Relaxed structures from a DFT study of interstitial H near the interface of SiO2 on Si(111)

They can include metastable forms and reference structures, such as a clean host or a free molecule. Learned potentials proposed many of the starting structures, and made any amorphous part.

A periodic cell (H7O85Si182, charge +1), relaxed in r2SCAN:
274
Lattice="11.5491 0 0 0 13.3358 0 -0.2515 0.7446 30.4363" pbc="T T T"
Si 9.607 3.556 0.513
Si 7.663 0.301 0.611
O 5.791 11.21 0.587
Si 11.42 0.166 0.667
Si 1.927 3.351 0.715
Si 0.088 6.916 0.723
Si 1.867 10.234 0.706
Si 9.548 10.163 0.678
Si 3.766 0.391 0.766
Si 5.685 3.532 0.807
Si 3.772 6.736 0.771
Si 7.693 6.667 0.859
Si 5.703 9.675 1.015
Si 11.459 2.385 1.428
Si 7.699 2.498 1.417
Si 9.718 5.712 1.441
Si 9.502 12.397 1.439
Si 1.87 12.472 1.418
Si 5.715 12.665 1.433
Si 1.87 5.603 1.475
Si 11.504 9.121 1.52
Si 5.707 5.714 1.617
Si 3.617 8.931 1.583
Si 7.779 8.88 1.566
Si 3.814 2.479 1.75
Si 7.666 2.425 3.798
Si 11.478 2.42 3.809
Si 1.88 5.699 3.845
Si 9.618 5.733 3.816
Si 1.855 12.439 3.797
Si 5.702 12.43 3.799
Si 9.546 12.415 3.806
Si 5.713 5.734 3.942
Si 3.781 9.067 3.928
Si 7.638 9.059 3.919
Si 11.488 9.104 3.867
Si 3.799 2.426 4.037
Si 9.564 1.301 4.609
Si 7.677 4.639 4.623
Si 1.84 7.937 4.636
Si 9.586 7.95 4.648
Si 3.772 11.327 4.616
Si 7.626 11.315 4.612
Si 11.481 11.332 4.616
Si 1.834 1.3 4.656
Si 5.755 1.302 4.651
Si 11.502 4.62 4.652
Si 3.788 4.654 4.737
Si 5.708 7.958 4.691
Si 1.846 1.307 7.015
Si 5.743 1.308 7.003
Si 9.565 1.312 6.974
Si -0.049 4.643 7.003
Si 7.665 4.657 6.979
Si 1.863 7.97 6.99
Si 5.717 7.992 7.037
Si 9.572 7.977 7.011
Si 3.785 11.329 6.985
Si 7.638 11.317 6.977
Si 11.484 11.33 6.974
Si 3.794 4.66 7.063
Si 3.794 0.215 7.781
Si 7.653 0.195 7.782
Si 11.469 0.2 7.797
Si 1.863 3.534 7.797
Si 5.743 3.542 7.765
Si 9.57 3.535 7.767
Si -0.053 6.867 7.791
Si 3.786 6.884 7.807
Si 7.641 6.873 7.798
Si 1.851 10.203 7.751
Si 5.711 10.225 7.783
Si 9.566 10.212 7.771
Si 1.869 3.553 10.143
Si 5.749 3.554 10.113
Si 9.571 3.556 10.115
Si -0.044 6.889 10.147
Si 3.792 6.89 10.148
Si 1.848 10.205 10.11
Si 5.717 10.233 10.142
Si 9.57 10.226 10.141
Si 7.645 13.541 10.133
Si 3.795 13.563 10.148
Si 7.638 6.892 10.16
Si -0.082 13.543 10.153
Si -0.069 2.443 10.898
Si 7.662 2.428 10.902
Si 3.817 2.475 10.896
Si 1.878 5.773 10.937
Si 5.705 5.764 10.928
Si 9.574 5.783 10.9
Si 3.78 9.119 10.894
Si 7.645 9.127 10.931
Si 1.857 12.425 10.885
Si 5.718 12.45 10.943
Si -0.071 9.104 10.954
Si 9.541 12.439 10.967
Si -0.059 2.459 13.237
Si 3.833 2.518 13.244
Si 9.587 5.802 13.244
Si 3.777 9.126 13.235
Si 1.853 12.421 13.229
Si 7.68 2.435 13.251
Si 1.89 5.789 13.296
Si 5.698 5.767 13.288
Si -0.083 9.106 13.334
Si 7.651 9.143 13.294
Si 5.714 12.464 13.308
Si 9.519 12.458 13.339
Si 1.907 1.345 13.857
Si 5.729 1.382 14.033
Si -0.048 4.678 14.025
Si 7.67 4.668 13.957
Si 5.709 8.017 13.967
Si 3.778 11.331 14.039
Si 9.598 1.359 14.114
Si 1.88 8.011 14.073
Si 9.524 7.985 14.139
Si -0.096 11.353 14.06
Si 3.779 4.701 14.202
Si 7.595 11.338 14.19
Si 1.958 1.34 16.142
Si 7.691 4.647 16.272
Si 5.705 8.029 16.287
Si 5.729 1.409 16.375
Si -0.025 4.708 16.365
Si 1.894 8.025 16.431
Si 3.744 11.326 16.387
Si 11.402 11.365 16.411
Si 9.643 1.395 16.5
Si 9.488 7.936 16.534
Si 7.547 11.339 16.607
Si 3.772 4.725 16.651
Si 3.822 13.565 17.044
Si 1.768 10.263 17.122
Si 0.105 13.615 17.086
Si 1.801 3.456 17.151
Si 5.795 3.636 17.189
Si 9.618 3.662 17.23
Si 7.461 6.782 17.187
Si -0.03 6.914 17.182
Si 9.505 10.18 17.244
Si 7.639 13.659 17.155
Si 3.864 7.042 17.332
Si 5.565 10.147 17.29
H 3.782 13.581 18.523
O 1.446 3.032 18.724
O 6.93 6.463 18.743
O 0.601 13.784 18.665
O 7.496 0.623 18.772
O 6.107 3.885 18.802
O 1.622 10.306 18.753
O 9.719 3.882 18.87
O 4.153 7.429 18.937
O 5.243 9.847 18.903
O 9.582 10.025 18.89
Si 0.153 6.8 19.516
Si 1.232 1.654 19.552
Si 6.561 5.173 19.688
H 1.181 5.818 19.934
Si 4.536 8.728 19.875
O 10.227 6.262 20.029
O 7.936 11.739 20.026
O 0.586 8.264 20.119
Si 8.066 13.344 20.136
O 2.652 1.244 20.211
Si 9.519 4.799 20.202
Si 1.596 9.541 20.172
Si 8.87 10.441 20.273
O 9.608 13.756 20.349
O 7.93 4.872 20.492
O 3.131 9.183 20.53
O 5.333 5.408 20.734
O 0.208 1.851 20.78
O 7.958 9.259 20.873
O 5.527 8.519 21.166
O 1.078 10.601 21.267
O 7.247 0.604 21.361
O 9.987 10.772 21.36
Si 10.688 0.852 21.467
O 10.181 4.118 21.486
O 4.817 1.578 21.608
Si 3.209 1.622 21.673
Si 6.772 9.213 21.969
Si 11.362 11.238 22.019
O -0.142 12.853 22.022
O 2.704 3.107 22.111
Si 5.235 5.57 22.342
Si 6.108 1.02 22.389
O 6.446 10.709 22.513
O 10.043 1.751 22.656
O 6.696 6.126 22.729
O 2.621 0.572 22.766
O 4.014 6.521 22.848
O 1.506 7.131 22.759
Si 10.417 3.326 22.858
O 5.139 4.179 23.163
H 0.741 7.543 23.166
O 5.67 13.081 23.249
O 0.39 3.473 23.307
O 7.279 8.478 23.34
O 6.717 2.129 23.393
Si 1.97 3.489 23.513
O 11.333 10.667 23.526
Si 2.634 6.465 23.712
Si 6.067 11.626 23.782
O 9.557 3.973 24.044
Si 7.152 7.005 23.986
O 2.39 4.92 24.068
Si 6.041 3.339 24.204
Si 2.265 0.799 24.337
O 2.196 11.025 24.49
O 4.757 11.049 24.518
O 2.377 2.382 24.628
O 8.523 6.379 24.619
O 0.749 13.701 24.657
Si 0.69 10.575 24.846
H 9.866 13.068 24.797
O 7.232 11.771 24.911
O 7.176 4.186 24.988
Si 8.671 4.808 25.072
O 5.956 6.932 25.089
O 2.574 7.171 25.193
Si 3.461 11.662 25.238
O 3.328 13.278 25.207
O 0.767 9.054 25.337
O 5.058 2.81 25.371
Si 11.111 13.072 25.561
O 0.046 11.56 25.957
Si 1.613 7.991 26.203
Si 7.346 12.046 26.502
O 9.279 4.666 26.57
Si 5.792 6.463 26.626
O 3.518 11.245 26.794
O 7.253 13.63 26.842
Si 4.962 3.384 26.876
O 5.206 4.987 26.863
O 10.892 13.918 26.912
O 0.43 7.203 27.011
O 8.756 11.394 26.991
O 7.278 6.513 27.245
O 6.136 11.323 27.303
O 4.9 7.565 27.37
O 2.538 8.659 27.352
O 3.504 3.187 27.506
O 8.56 2.392 27.643
O 10.558 9.407 27.714
O 5.993 2.517 27.778
O 11.005 3.087 27.838
Si 9.502 3.681 27.833
Si 7.251 1.512 27.91
O 7.991 9.056 27.867
Si 4.655 11.242 27.936
Si -0.067 1.55 28.04
O 1.538 1.573 27.983
Si 9.153 10.19 27.992
Si 10.975 7.868 28.097
Si 3.853 8.388 28.246
O 9.601 7.029 28.255
Si 8.05 7.48 28.25
Si 2.642 2.526 28.672
O 4.508 9.811 28.735
H 4.412 12.343 28.861
O 9.233 4.358 29.294
O 7.294 0.903 29.41
O 10.999 0.956 29.468
O 0.133 7.817 29.546
O 9.214 10.821 29.482
O 3.547 1.543 29.599
O 1.949 3.711 29.559
O 3.497 7.544 29.568
O 7.307 7.323 29.667
H 1.65 10.874 29.655
H 5.278 4.339 29.764

A periodic cell (H7O85Si182, net moment 1 μB), relaxed in r2SCAN:
274
Lattice="11.5491 0 0 0 13.3358 0 -0.2515 0.7446 30.4363" pbc="T T T"
Si 9.5 3.614 0.55
Si 7.591 0.209 0.678
Si 11.409 0.275 0.693
Si 1.929 3.453 0.725
Si 3.735 6.933 0.747
Si 9.561 10.242 0.716
Si 1.835 10.288 0.711
Si 5.608 10.358 0.719
Si 3.754 0.399 0.775
Si 5.651 3.597 0.805
Si 0.026 6.899 0.754
Si 7.613 6.9 0.888
Si 7.618 2.466 1.412
Si 11.43 2.508 1.418
Si 7.569 9.191 1.424
Si 1.828 12.529 1.434
Si 1.885 5.71 1.501
Si 9.595 5.801 1.469
Si 11.486 9.137 1.494
Si 3.74 9.163 1.501
Si 5.647 12.544 1.523
Si 9.521 12.467 1.485
Si 5.654 5.819 1.56
Si 3.793 2.508 1.744
Si 7.631 2.475 3.798
Si 11.456 2.495 3.805
Si 9.575 5.803 3.834
Si 11.47 9.145 3.848
Si 7.606 9.169 3.808
Si 1.836 12.502 3.811
Si 9.536 12.477 3.841
Si 1.863 5.773 3.86
Si 5.679 5.823 3.9
Si 3.767 9.16 3.855
Si 5.676 12.506 3.874
Si 3.777 2.491 4.036
Si 1.812 1.366 4.649
Si 9.547 1.37 4.605
Si 7.634 4.7 4.597
Si 11.479 4.692 4.64
Si 1.848 8.016 4.604
Si 9.534 8.039 4.598
Si 5.696 8.055 4.631
Si 3.749 11.384 4.632
Si 7.609 11.377 4.621
Si 11.471 11.374 4.61
Si 5.729 1.373 4.676
Si 3.776 4.72 4.72
Si 1.83 1.358 7.008
Si 5.723 1.364 7.019
Si 9.553 1.368 6.97
Si 3.783 4.713 7.048
Si 7.64 4.707 6.96
Si 11.484 4.699 6.991
Si 1.856 8.026 6.962
Si 9.548 8.036 6.97
Si 5.708 8.05 6.989
Si 3.766 11.375 6.994
Si 7.628 11.365 6.98
Si 11.473 11.37 6.969
Si 9.554 3.59 7.749
Si 1.839 10.245 7.749
Si 7.642 0.243 7.772
Si 11.457 0.243 7.782
Si 3.776 0.261 7.78
Si 1.851 3.585 7.779
Si 5.727 3.595 7.763
Si 3.782 6.939 7.775
Si 7.626 6.925 7.766
Si 11.481 6.928 7.752
Si 5.701 10.269 7.77
Si 9.555 10.257 7.762
Si 3.788 0.257 10.148
Si 1.863 3.586 10.128
Si 5.744 3.59 10.107
Si 9.565 3.593 10.099
Si -0.047 6.927 10.114
Si 3.793 6.925 10.122
Si 7.637 6.926 10.134
Si 1.843 10.235 10.104
Si 5.715 10.263 10.128
Si 9.568 10.258 10.13
Si 7.644 13.573 10.123
Si 11.463 13.574 10.142
Si -0.075 2.474 10.884
Si 3.813 2.506 10.884
Si 7.661 2.459 10.885
Si 1.876 5.807 10.908
Si 5.707 5.8 10.908
Si 9.578 5.82 10.879
Si -0.075 9.132 10.942
Si 3.779 9.148 10.878
Si 7.646 9.155 10.914
Si 1.85 12.451 10.88
Si 5.719 12.476 10.929
Si 9.54 12.468 10.958
Si -0.062 2.475 13.228
Si 3.834 2.531 13.232
Si 7.682 2.453 13.233
Si 9.601 5.823 13.228
Si 3.78 9.144 13.219
Si 1.848 12.434 13.227
Si 1.896 5.805 13.271
Si 5.707 5.787 13.269
Si -0.081 9.122 13.321
Si 7.657 9.158 13.278
Si 5.724 12.476 13.297
Si 9.522 12.475 13.335
Si 1.905 1.359 13.844
Si 7.683 4.686 13.933
Si 5.714 8.034 13.948
Si 5.735 1.392 14.015
Si -0.037 4.692 14.02
Si 1.885 8.023 14.049
Si 3.785 11.348 14.023
Si 9.592 1.376 14.113
Si 9.529 8.002 14.129
Si -0.1 11.361 14.067
Si 3.789 4.717 14.178
Si 7.608 11.343 14.188
Si 1.951 1.336 16.13
Si 7.716 4.651 16.249
Si 5.712 8.033 16.266
Si 5.736 1.401 16.358
Si 0 4.702 16.369
Si 1.903 8.026 16.405
Si 3.761 11.334 16.371
Si 11.399 11.355 16.427
Si 9.628 1.398 16.507
Si 9.495 7.938 16.528
Si 3.796 4.722 16.627
Si 7.571 11.32 16.615
Si 3.821 13.574 17.035
Si 1.835 3.447 17.148
Si 1.79 10.264 17.095
Si 0.089 13.614 17.071
Si 5.823 3.628 17.152
Si 9.636 3.668 17.239
Si 7.467 6.782 17.159
Si -0.021 6.919 17.167
Si 7.63 13.635 17.165
Si 3.872 7.037 17.306
Si 5.577 10.146 17.279
Si 9.518 10.155 17.311
H 3.78 13.606 18.516
O 1.542 3.001 18.735
O 6.93 6.461 18.719
O 1.681 10.299 18.733
O 0.555 13.789 18.662
O 7.445 0.529 18.796
O 6.166 3.856 18.767
O 9.75 3.899 18.886
O 4.152 7.425 18.919
O 5.261 9.841 18.9
O 9.595 9.945 18.968
Si 1.211 1.64 19.547
Si 0.177 6.82 19.494
Si 6.58 5.158 19.644
H 1.211 5.835 19.892
Si 4.552 8.713 19.853
O 10.26 6.28 20.046
O 0.612 8.281 20.122
O 8.001 11.667 20.091
Si 8.051 13.275 20.15
Si 9.536 4.824 20.208
Si 1.635 9.55 20.151
O 2.554 1.105 20.277
Si 8.935 10.38 20.374
O 9.562 13.789 20.356
O 7.942 4.898 20.478
O 3.159 9.174 20.541
O 0.149 1.925 20.731
O 5.323 5.356 20.667
O 5.551 8.477 21.139
O 8.017 9.239 21.058
O 1.14 10.643 21.23
Si 10.664 0.904 21.437
O 7.213 13.783 21.403
O 10.157 4.171 21.535
O 10.069 10.736 21.454
O 4.782 1.421 21.56
Si 3.181 1.486 21.701
O -0.113 12.916 21.946
Si 6.73 9.16 22.032
Si -0.089 11.303 22.015
O 2.717 2.979 22.146
Si 5.195 5.505 22.268
Si 6.056 0.899 22.384
O 1.401 6.826 22.581
O 6.325 10.638 22.581
O 10.039 1.78 22.659
O 6.642 6.088 22.679
O 3.952 6.449 22.743
Si 10.437 3.35 22.877
H 0.595 7.207 22.935
O 2.67 13.793 22.858
O 5.107 4.11 23.09
O 0.423 3.454 23.289
O 5.605 13.01 23.318
O 6.651 2.034 23.355
Si 1.993 3.409 23.536
O 7.106 8.417 23.45
Si 2.569 6.355 23.598
O 0.048 10.868 23.558
Si 6.053 11.576 23.855
Si 7.021 6.901 24.001
Si 5.995 3.268 24.139
O 9.665 4.007 24.126
O 2.462 4.829 24.089
Si 2.288 0.729 24.413
O 8.414 6.341 24.643
O 2.355 2.316 24.674
O 0.775 13.605 24.692
O 7.192 4.085 24.824
O 4.844 11.059 24.791
H 9.878 13.07 24.829
O 7.345 11.73 24.854
O 2.413 7.183 24.998
Si 0.738 10.597 24.973
O 2.323 10.88 25.009
Si 8.627 4.768 25.064
O 5.788 6.655 25.055
O 5.036 2.773 25.344
O 0.585 9.033 25.305
O 3.332 13.268 25.36
Si 3.582 11.689 25.578
Si 11.11 13.069 25.615
Si 1.503 7.956 26.079
O 0.01 11.555 26.058
Si 7.54 11.968 26.434
O 9.071 4.666 26.618
Si 5.688 6.229 26.615
Si 5.019 3.205 26.903
O 8.986 11.369 26.887
O 7.346 13.486 26.884
O 10.89 13.969 26.926
O 5.707 4.671 26.991
O 0.39 7.129 26.955
O 7.04 6.902 27.184
O 2.489 8.629 27.18
O 3.871 11.505 27.17
O 4.359 6.815 27.277
O 6.487 11.004 27.263
O 3.549 3.272 27.531
H 7.272 9.748 27.643
O 8.416 2.391 27.714
O 5.841 2.12 27.763
O 10.871 3.131 27.83
O 10.68 9.369 27.779
O 1.504 1.74 27.932
Si 9.357 3.688 27.883
O 8.101 9.211 27.9
Si 7.231 1.352 27.982
Si 3.744 8.081 28.047
Si 9.429 10.33 28.031
Si 5.042 10.824 28.033
Si -0.093 1.634 28.053
O 9.511 7.078 28.087
Si 10.977 7.776 28.085
O 4.894 9.221 28.08
Si 7.995 7.533 28.256
Si 2.637 2.614 28.686
O 9.114 4.42 29.311
O 7.313 0.745 29.463
O 11.013 1.025 29.477
O 0.045 7.621 29.543
O 3.333 7.672 29.53
O 9.365 10.994 29.465
O 5.183 11.393 29.511
O 3.483 1.569 29.599
O 1.956 3.812 29.557
O 7.31 7.451 29.667
H 1.586 10.987 29.65
H 5.248 4.355 29.755

A periodic cell (H7O85Si182, net moment 1 μB), relaxed in r2SCAN:
274
Lattice="11.5491 0 0 0 13.3358 0 -0.2515 0.7446 30.4363" pbc="T T T"
Si 9.634 3.613 0.546
O 5.877 11.338 0.588
Si 11.479 0.229 0.685
Si 7.727 0.332 0.66
Si 1.959 3.431 0.737
Si 0.088 6.934 0.725
Si 5.801 9.718 0.688
Si 9.631 10.236 0.706
Si 1.951 10.256 0.718
Si 3.794 0.447 0.774
Si 5.718 3.589 0.827
Si 3.767 6.834 0.766
Si 7.695 6.725 0.904
Si 11.499 2.444 1.446
Si 7.732 2.543 1.426
Si 1.915 12.502 1.424
Si 1.895 5.672 1.501
Si 9.72 5.763 1.479
Si 7.8 8.97 1.52
Si 0.022 9.155 1.508
Si 9.571 12.455 1.489
Si 5.754 12.728 1.451
Si 5.695 5.777 1.624
Si 3.772 9.032 1.557
Si 3.841 2.532 1.756
Si 7.691 2.461 3.808
Si 11.509 2.464 3.826
Si 9.638 5.774 3.846
Si 1.891 12.472 3.804
Si 5.732 12.465 3.812
Si 9.59 12.459 3.842
Si 1.9 5.745 3.866
Si 5.72 5.786 3.948
Si -0.019 9.122 3.862
Si 3.812 9.108 3.895
Si 7.704 9.098 3.868
Si 3.827 2.465 4.045
Si 9.593 1.345 4.625
Si 7.687 4.679 4.623
Si 1.888 7.983 4.645
Si 7.659 11.341 4.606
Si -0.029 11.354 4.619
Si 3.805 11.354 4.619
Si 1.863 1.334 4.661
Si 5.78 1.333 4.661
Si -0.023 4.661 4.669
Si 3.806 4.691 4.748
Si 5.753 8.022 4.666
Si 9.617 7.995 4.662
Si 1.868 1.335 7.021
Si 5.763 1.339 7.011
Si 9.586 1.346 6.986
Si -0.029 4.674 7.017
Si 7.679 4.687 6.981
Si 1.886 7.997 6.996
Si 5.746 8.025 7.015
Si 9.604 8.003 7.019
Si 7.662 11.341 6.972
Si -0.039 11.351 6.978
Si 3.808 11.355 6.986
Si 3.81 4.689 7.072
Si -0.059 0.224 7.799
Si 3.814 0.239 7.787
Si 7.672 0.218 7.783
Si 1.88 3.56 7.807
Si 5.759 3.571 7.773
Si 9.585 3.567 7.773
Si -0.027 6.896 7.806
Si 3.815 6.917 7.804
Si 7.662 6.905 7.795
Si 1.876 10.228 7.759
Si 9.588 10.238 7.776
Si 5.734 10.25 7.782
Si 5.759 3.575 10.119
Si 9.581 3.577 10.119
Si 3.81 6.911 10.147
Si 1.862 10.224 10.116
Si 9.583 10.246 10.144
Si 5.731 10.252 10.14
Si 7.657 13.559 10.135
Si 1.879 3.572 10.152
Si -0.027 6.906 10.156
Si 7.651 6.912 10.157
Si -0.069 13.562 10.156
Si 3.807 13.581 10.154
Si 7.671 2.445 10.903
Si -0.061 2.46 10.905
Si 3.827 2.493 10.902
Si 1.895 5.793 10.945
Si 5.719 5.785 10.933
Si 9.586 5.803 10.902
Si 3.794 9.137 10.899
Si 7.657 9.145 10.931
Si 1.867 12.442 10.893
Si 5.73 12.465 10.945
Si -0.059 9.122 10.959
Si 9.552 12.458 10.972
Si 7.681 2.447 13.25
Si -0.059 2.469 13.245
Si 3.835 2.528 13.249
Si 9.593 5.812 13.243
Si 3.782 9.138 13.239
Si 1.853 12.431 13.238
Si 1.898 5.801 13.303
Si 5.704 5.779 13.294
Si -0.079 9.116 13.336
Si 7.655 9.153 13.293
Si 5.719 12.472 13.31
Si 9.521 12.471 13.345
Si 1.907 1.355 13.863
Si 5.731 1.389 14.03
Si -0.044 4.689 14.03
Si 7.677 4.678 13.959
Si 5.713 8.028 13.974
Si 3.781 11.342 14.044
Si 9.592 1.372 14.123
Si 1.883 8.023 14.079
Si 9.526 7.992 14.134
Si -0.099 11.359 14.07
Si 3.785 4.71 14.21
Si 7.599 11.344 14.195
Si 1.942 1.339 16.148
Si 7.692 4.647 16.274
Si 5.697 8.031 16.293
Si 5.719 1.407 16.37
Si -0.028 4.713 16.371
Si 1.887 8.034 16.437
Si 3.738 11.332 16.391
Si 11.383 11.358 16.423
Si 9.619 1.402 16.511
Si 9.477 7.93 16.524
Si 7.543 11.333 16.613
Si 3.772 4.724 16.66
Si 3.812 13.571 17.048
Si 1.761 10.274 17.131
Si 0.076 13.613 17.074
Si 1.796 3.456 17.156
Si 5.798 3.629 17.183
Si 9.617 3.669 17.25
Si 7.448 6.777 17.189
Si -0.04 6.923 17.181
Si 7.618 13.65 17.166
Si 3.853 7.043 17.337
Si 5.555 10.149 17.296
Si 9.488 10.157 17.263
H 3.784 13.593 18.528
O 1.435 3.029 18.726
O 6.913 6.45 18.744
O 0.547 13.784 18.658
O 7.441 0.579 18.786
O 6.136 3.857 18.793
O 1.616 10.332 18.764
O 9.728 3.894 18.891
O 4.134 7.434 18.943
O 5.23 9.85 18.91
O 9.543 9.937 18.907
Si 1.18 1.651 19.543
Si 0.144 6.821 19.513
Si 6.556 5.153 19.684
H 1.179 5.84 19.916
Si 4.519 8.73 19.878
O 10.221 6.281 20.037
O 7.925 11.675 19.999
O 0.571 8.288 20.118
Si 8.027 13.281 20.135
O 2.58 1.189 20.202
Si 9.518 4.816 20.22
Si 1.584 9.564 20.179
Si 8.857 10.386 20.294
O 9.553 13.746 20.346
O 7.926 4.876 20.497
O 3.115 9.193 20.537
O 0.137 1.877 20.749
O 5.303 5.356 20.704
O 7.969 9.219 20.962
O 5.509 8.509 21.164
O 1.072 10.62 21.283
O 9.99 10.775 21.344
O 7.205 13.806 21.388
Si 10.63 0.874 21.453
O 4.784 1.465 21.538
O 10.176 4.168 21.526
Si 3.182 1.552 21.647
Si 6.734 9.182 22.011
Si 11.349 11.272 22.017
O -0.171 12.886 21.994
O 2.732 3.05 22.091
Si 5.186 5.527 22.313
Si 6.048 0.926 22.375
O 6.42 10.688 22.524
O 9.98 1.78 22.637
O 1.404 6.941 22.618
O 6.64 6.117 22.678
O 3.941 6.469 22.784
O 2.594 13.849 22.751
Si 10.434 3.333 22.871
H 0.626 7.356 22.997
O 5.11 4.14 23.147
O 0.427 3.363 23.258
O 5.585 13.023 23.273
O 6.643 2.056 23.352
O 7.14 8.443 23.415
Si 1.998 3.421 23.497
O 11.307 10.747 23.535
Si 2.548 6.396 23.632
Si 6.039 11.584 23.81
Si 7.052 6.935 23.994
O 9.698 4.027 24.116
O 2.388 4.856 24.059
Si 6.024 3.289 24.171
Si 2.261 0.746 24.327
O 2.178 10.936 24.539
O 2.42 2.326 24.613
O 8.45 6.362 24.607
O 4.75 10.977 24.562
O 0.736 13.685 24.648
O 7.24 4.097 24.836
Si 0.64 10.576 24.864
O 7.238 11.755 24.895
H 9.853 13.102 24.859
Si 8.669 4.801 25.061
O 5.831 6.698 25.052
O 2.387 7.167 25.061
O 3.309 13.212 25.19
O 0.6 9.042 25.311
Si 3.443 11.599 25.272
O 5.09 2.8 25.395
Si 11.113 13.091 25.598
O 0.04 11.575 25.987
Si 1.451 7.944 26.127
Si 7.399 12.008 26.491
O 9.154 4.723 26.605
Si 5.745 6.327 26.631
O 3.508 11.239 26.834
Si 5.083 3.278 26.94
O 0.284 7.146 26.949
O 7.429 13.581 26.853
O 10.945 13.957 26.941
O 5.731 4.761 27.003
O 8.793 11.317 26.958
O 7.09 6.996 27.182
O 4.417 6.944 27.263
O 2.403 8.572 27.274
O 6.151 11.36 27.276
O 3.604 3.329 27.56
O 8.485 2.463 27.678
O 5.916 2.214 27.817
O 10.953 3.145 27.786
O 10.558 9.396 27.763
O 1.569 1.751 27.91
Si 9.45 3.732 27.857
Si 4.71 10.971 27.88
Si 7.309 1.418 27.959
Si -0.031 1.646 28.033
Si 10.894 7.826 28.09
Si 3.726 8.128 28.092
Si 9.233 10.276 28.111
O 9.476 7.062 28.207
O 4.728 9.384 28.204
O 8.008 9.227 28.29
Si 7.963 7.615 28.353
Si 2.678 2.639 28.677
H 4.409 11.774 29.058
O 9.25 4.405 29.324
O 7.434 0.84 29.459
O 11.091 1.067 29.48
O 0.07 7.705 29.525
O 9.444 11.08 29.495
O 3.518 1.599 29.602
O 1.974 3.812 29.57
O 3.386 7.584 29.562
O 7.258 7.191 29.725
H 1.695 10.929 29.663
H 5.312 4.369 29.782
